Relaxed surfaces of InAlMgS4 (P4122)

Miller indices refer to the conventional cell with roughly a = 7.4 Å, c = 10.5 Å. A slab's termination, or an adsorbate's site, needn't be the most stable one. Unless it was free, the lattice is the bulk crystal's, which may come from another functional.

A (001) slab (8 Al, 8 In, 8 Mg and 32 S atoms), relaxed in r2SCAN+rVV10 with the first 26 atoms held:
56
Lattice="7.4156 0 0 0 14.8311 0 0 0 24.7398" pbc="T T F"
S 3.622 5.444 10.893
S 3.622 12.86 10.893
In 1.926 0 11.07
S 0.209 1.968 11.065
Al 1.928 3.708 11.07
S 0.209 5.448 11.075
In 1.926 7.416 11.07
S 0.209 9.383 11.065
Al 1.928 11.123 11.07
S 0.209 12.863 11.075
S 3.622 1.971 11.247
S 3.622 9.387 11.247
Mg 5.555 5.555 12.37
Mg 5.555 12.971 12.37
S 1.971 3.622 13.493
S 1.971 11.037 13.493
S 1.968 0.209 13.675
S 5.448 0.209 13.665
In 0 1.926 13.67
Al 3.708 1.928 13.67
S 1.968 7.624 13.675
S 5.448 7.624 13.665
In 0 9.342 13.67
Al 3.708 9.344 13.67
S 5.444 3.622 13.847
S 5.444 11.037 13.847
S 5.383 4.048 8.041
Mg 3.083 9.054 8.015
S 5.421 11.363 8.098
S 4.985 7.537 8.197
S 1.739 7.041 8.293
S 5.319 14.689 8.275
S 1.915 14.475 8.357
S 2.077 3.715 8.615
In 0.057 5.16 8.576
Al 3.668 5.575 8.622
S 2.024 11.122 8.589
Al 3.716 12.95 8.625
In 7.237 13.098 8.579
Mg 5.492 1.941 9.556
Mg 5.635 9.423 9.669
Mg 2.06 5.637 15.093
Mg 1.946 12.895 15.176
Al 5.604 3.748 16.112
S 3.622 9.477 16.095
Al 5.478 11.057 16.127
In 5.629 14.45 16.106
S 3.742 2.089 16.159
In 5.271 7.622 16.2
S 6.96 1.777 16.444
S 7.079 9.286 16.416
S 7.278 12.651 16.46
S 0.206 4.978 16.569
Mg 1.598 2.992 16.708
S 4.125 5.477 16.666
S 3.921 12.796 16.697

A (110) slab (8 Al, 8 In, 8 Mg and 32 S atoms), relaxed in r2SCAN+rVV10 with the first 26 atoms held:
56
Lattice="10.3998 0 0 0 10.4872 0 0 0 24.8272" pbc="T T F"
S 2.595 1.244 10.875
S 5.205 9.243 10.875
In 5.2 1.362 11.052
S 10.223 4.077 11.125
S 7.977 6.41 11.125
In 2.6 9.125 11.052
S 7.805 1.539 11.17
S 5.377 3.955 11.247
Al 7.8 3.985 11.155
Al 0 6.502 11.155
S 2.423 6.532 11.247
S 10.395 8.948 11.17
Mg 1.3 2.631 12.414
Mg 6.5 7.856 12.414
S 7.623 3.955 13.58
S 0.177 6.532 13.58
S 5.195 1.539 13.658
Al 5.2 3.985 13.672
S 2.777 4.077 13.702
S 5.023 6.41 13.702
Al 2.6 6.502 13.672
S 2.605 8.948 13.658
In 7.8 1.362 13.776
In 0 9.125 13.776
S 0.005 1.244 13.953
S 7.795 9.243 13.953
S 0.257 1.348 8.146
Mg 2.326 7.021 8.128
S 7.427 9.033 8.12
S 2.53 3.805 8.216
S 4.846 6.834 8.216
S 4.933 1.147 8.389
S 2.7 9.367 8.372
Al 2.581 1.445 8.603
In 10.382 3.817 8.634
S 7.779 4.105 8.627
S 0.023 6.464 8.637
In 7.633 6.613 8.632
Al 5.09 9.248 8.597
Mg 9.077 10.448 9.532
Mg 3.946 5.1 9.746
Mg 9.146 5.387 15.081
Mg 3.877 0.04 15.295
Al 10.29 1.24 16.23
In 2.433 3.874 16.196
S 5.223 4.023 16.19
S 2.579 6.382 16.2
In 5.182 6.67 16.193
Al 7.78 9.042 16.224
S 10.133 9.34 16.438
S 7.9 1.12 16.455
S 10.046 3.653 16.611
S 7.73 6.682 16.611
S 2.227 1.454 16.707
Mg 7.525 3.466 16.699
S 5.457 9.139 16.681

A (001) slab (4 Al, 4 In, 4 Mg and 16 S atoms), relaxed in r2SCAN+rVV10 with the first 14 atoms held:
28
Lattice="7.4156 0 0 0 7.4156 0 0 0 23.6166" pbc="T T F"
S 3.622 5.444 9.77
In 1.926 0 9.947
S 0.209 1.968 9.942
Al 1.928 3.708 9.947
S 0.209 5.448 9.951
S 3.622 1.971 10.123
Mg 5.555 5.555 11.247
S 1.971 3.622 12.37
S 5.448 0.209 12.542
In 0 1.926 12.547
Al 3.708 1.928 12.547
S 1.968 0.209 12.551
S 5.444 3.622 12.723
Mg 1.86 5.555 13.847
S 5.413 3.911 6.963
S 5.423 7.171 7.19
S 1.975 7.108 7.282
In 7.351 5.498 7.407
S 1.961 3.796 7.518
Al 3.745 5.497 7.487
Mg 5.525 1.897 8.363
Al 5.495 3.621 14.978
In 5.494 7.155 15.036
S 3.801 1.879 15.089
S 7.125 1.895 15.327
S 7.296 5.189 15.384
Mg 1.782 3.182 15.525
S 3.776 5.175 15.522

A (210) slab (16 Al, 16 In, 16 Mg and 64 S atoms), relaxed in r2SCAN+rVV10 with the first 42 atoms held:
112
Lattice="10.3998 0 0 0 16.5817 0 0 0 27.2092" pbc="T T F"
S 2.595 8.3 11.273
S 7.623 0.067 11.381
S 2.777 0.144 11.535
Al 5.2 0.067 11.477
Mg 6.5 4.137 11.508
In 5.2 8.356 11.478
Mg 3.9 12.433 11.519
S 7.805 8.486 11.646
S 0.177 2.512 12.196
S 5.023 2.358 12.273
Al 2.6 2.454 12.273
Al 7.8 10.811 12.406
S 10.223 10.908 12.406
S 5.377 10.754 12.483
S 2.605 4.779 13.033
S 7.977 13.122 13.144
Mg 9.1 0.832 13.16
In 0 4.91 13.201
Mg 1.3 9.128 13.172
Al 0 13.199 13.202
S 2.423 13.199 13.299
S 7.795 4.966 13.407
S 5.205 15.888 13.803
In 2.6 15.72 13.933
S 5.195 7.699 14.007
S 10.395 15.515 13.989
In 7.8 7.494 14.063
S 0.005 7.326 14.193
S 2.595 1.667 14.589
S 7.623 10.016 14.697
In 5.2 1.723 14.795
Mg 3.9 5.801 14.836
Al 5.2 10.016 14.794
Mg 6.5 14.086 14.824
S 2.777 10.093 14.852
S 7.805 1.853 14.963
S 0.177 12.461 15.513
S 5.023 12.307 15.59
Al 2.6 12.403 15.59
Al 7.8 4.179 15.723
S 10.223 4.275 15.723
S 5.377 4.121 15.8
S 4.944 12.747 6.952
S 5.464 4.567 7.149
S 0.172 12.585 7.316
S 10.256 4.189 7.489
In 2.515 12.94 7.611
In 7.928 4.665 7.742
S 2.786 15.395 7.879
S 7.473 7.075 8.036
S 2.883 6.762 8.13
S 7.715 15.196 8.216
In 5.206 14.955 8.278
Al 5.232 6.579 8.39
Mg 4.351 2.955 8.515
Mg 5.828 11.238 8.579
S 0.348 9.155 8.696
S 10.115 0.982 8.911
S 4.952 9.025 8.897
S 5.451 0.911 9.127
Al 2.583 8.924 9.099
Al 7.871 0.763 9.245
Al 10.318 3.223 9.58
In 0.029 11.526 9.568
Mg 9.187 7.581 9.708
S 2.738 11.402 9.69
Mg 1.237 15.858 9.725
S 7.908 3.149 9.835
S 2.405 3.233 9.921
S 7.776 11.59 10.033
In 2.458 5.762 10.457
S 5.135 5.898 10.619
In 7.905 14.129 10.58
S 10.321 5.59 10.701
S 5.246 14.32 10.773
S 0.054 13.95 10.878
Al 0.01 6.529 16.447
In 10.373 14.842 16.397
S 2.427 6.627 16.52
S 2.62 14.713 16.526
Mg 1.474 2.631 16.591
S 7.962 6.462 16.6
Mg 8.947 10.923 16.579
S 7.769 15.011 16.622
S 10.375 8.944 17.23
S 5.175 9.312 17.204
In 2.6 9.093 17.319
S 0.033 0.738 17.447
In 7.812 0.892 17.487
S 5.229 1.176 17.454
Al 5.136 3.603 17.99
S 2.693 11.6 18.05
In 5.247 11.858 18.027
S 7.525 3.373 18.185
Mg 6.456 7.607 18.296
S 2.882 3.489 18.449
Mg 3.924 15.978 18.37
S 7.668 11.815 18.545
Al 2.766 5.81 18.649
S 0.279 5.548 18.706
S 10.135 13.831 18.818
Al 7.631 14.161 18.754
Mg 2.131 13.733 19.012
Mg 8.315 5.43 19.103
S 5.079 5.706 19.062
S 5.323 14.123 19.241
Al 0.025 16.023 19.346
In 10.37 7.909 19.509
S 2.451 7.95 19.759
S 8.183 16.236 19.849
S 2.142 15.92 20.113
S 8.051 7.587 20.23

A (103) slab (16 Al, 16 In, 16 Mg and 64 S atoms), relaxed in r2SCAN+rVV10 with the first 44 atoms held:
112
Lattice="7.4156 0 0 0 24.5575 0 0 0 26.9148" pbc="T T F"
In 0 1.558 11.25
Al 1.928 7.763 11.219
In 0 13.968 11.188
Al 3.708 13.97 11.188
In 5.489 20.042 11.219
Al 3.708 1.556 11.251
Mg 5.555 9.987 11.614
Mg 1.86 22.278 11.609
S 5.444 24.505 11.808
S 1.968 12.414 11.92
S 5.448 12.41 11.912
S 0.209 6.185 11.952
S 7.207 18.257 12.048
S 1.971 0.097 12.128
S 3.622 6.265 12.115
S 3.794 18.331 12.214
In 1.926 4.404 12.789
Al 5.487 16.683 12.789
S 3.794 15.035 13.365
S 3.622 2.543 13.464
S 1.971 8.711 13.451
S 7.207 15.109 13.53
S 0.209 2.623 13.627
S 1.968 20.952 13.658
S 5.448 20.956 13.667
S 5.444 8.861 13.771
Mg 1.86 11.088 13.97
Mg 5.555 23.379 13.964
In 0 7.25 14.329
Al 3.708 7.252 14.328
Al 1.928 1.045 14.359
In 5.489 13.324 14.359
In 0 19.398 14.39
Al 3.708 19.396 14.391
Mg 1.86 15.56 14.749
Mg 5.555 3.269 14.755
S 5.444 17.787 14.948
S 1.968 5.696 15.061
S 5.448 5.692 15.052
S 0.209 24.025 15.092
S 7.207 11.539 15.189
S 1.971 17.937 15.268
S 3.622 24.105 15.255
S 3.794 11.613 15.354
S 7.201 3.672 6.892
S 2.028 21.957 6.95
S 0.499 15.89 7.047
S 5.4 9.77 7.168
S 1.965 9.721 7.36
S 5.468 22.206 7.47
Mg 5.383 11.968 7.982
Mg 2.036 24.039 8.046
In 7.332 8.407 8.22
In 0.101 20.762 8.166
Al 3.658 20.813 8.221
In 5.892 2.262 8.251
Al 3.775 8.447 8.275
Al 1.52 14.55 8.385
S 5.408 6.758 8.463
Mg 1.177 4.514 8.637
Mg 6.37 16.811 8.612
S 2.033 19.143 8.619
S 5.524 19.1 8.684
S 0.084 12.793 8.812
S 3.454 13.168 8.785
S 7.344 0.288 8.915
S 3.975 0.631 8.905
S 1.944 6.788 8.943
In 1.889 11.092 9.592
Al 5.554 23.365 9.579
S 3.803 21.856 10.274
S 3.603 9.333 10.394
S 1.948 15.517 10.402
S 1.956 3.105 10.458
S 5.464 3.201 10.538
S 0.209 9.369 10.549
S 5.458 15.58 10.544
S 7.21 21.834 10.458
Mg 5.526 5.739 10.708
Mg 1.885 18.013 10.767
Al 5.407 10.044 16.07
In 2.002 22.343 16.095
S 3.781 8.331 16.531
S 1.929 2.036 16.607
S 3.642 20.428 16.611
S 7.119 8.359 16.744
S 1.952 14.215 16.734
S 5.491 2.082 16.815
S 5.532 14.313 16.8
S 0.296 20.427 16.847
Mg 1.644 4.386 17.286
Mg 5.74 16.753 17.29
In 0.037 0.407 17.449
Al 1.993 18.692 17.425
In 5.471 6.443 17.47
Mg 1.8 9.338 17.46
In 7.367 12.605 17.489
Mg 5.631 21.452 17.547
Al 3.737 0.616 17.824
Al 3.68 12.769 17.86
S 5.385 11.133 18.19
S 2.002 23.611 18.333
S 5.533 23.648 18.384
S 3.598 5.212 18.528
S 0.443 17.34 18.505
S 3.798 17.736 18.472
Al 5.013 3.433 18.624
S 6.966 4.771 18.613
S 1.835 11.393 18.585
In 2.37 15.717 18.766
S 3.927 1.88 19.719
S 3.678 14.012 19.795
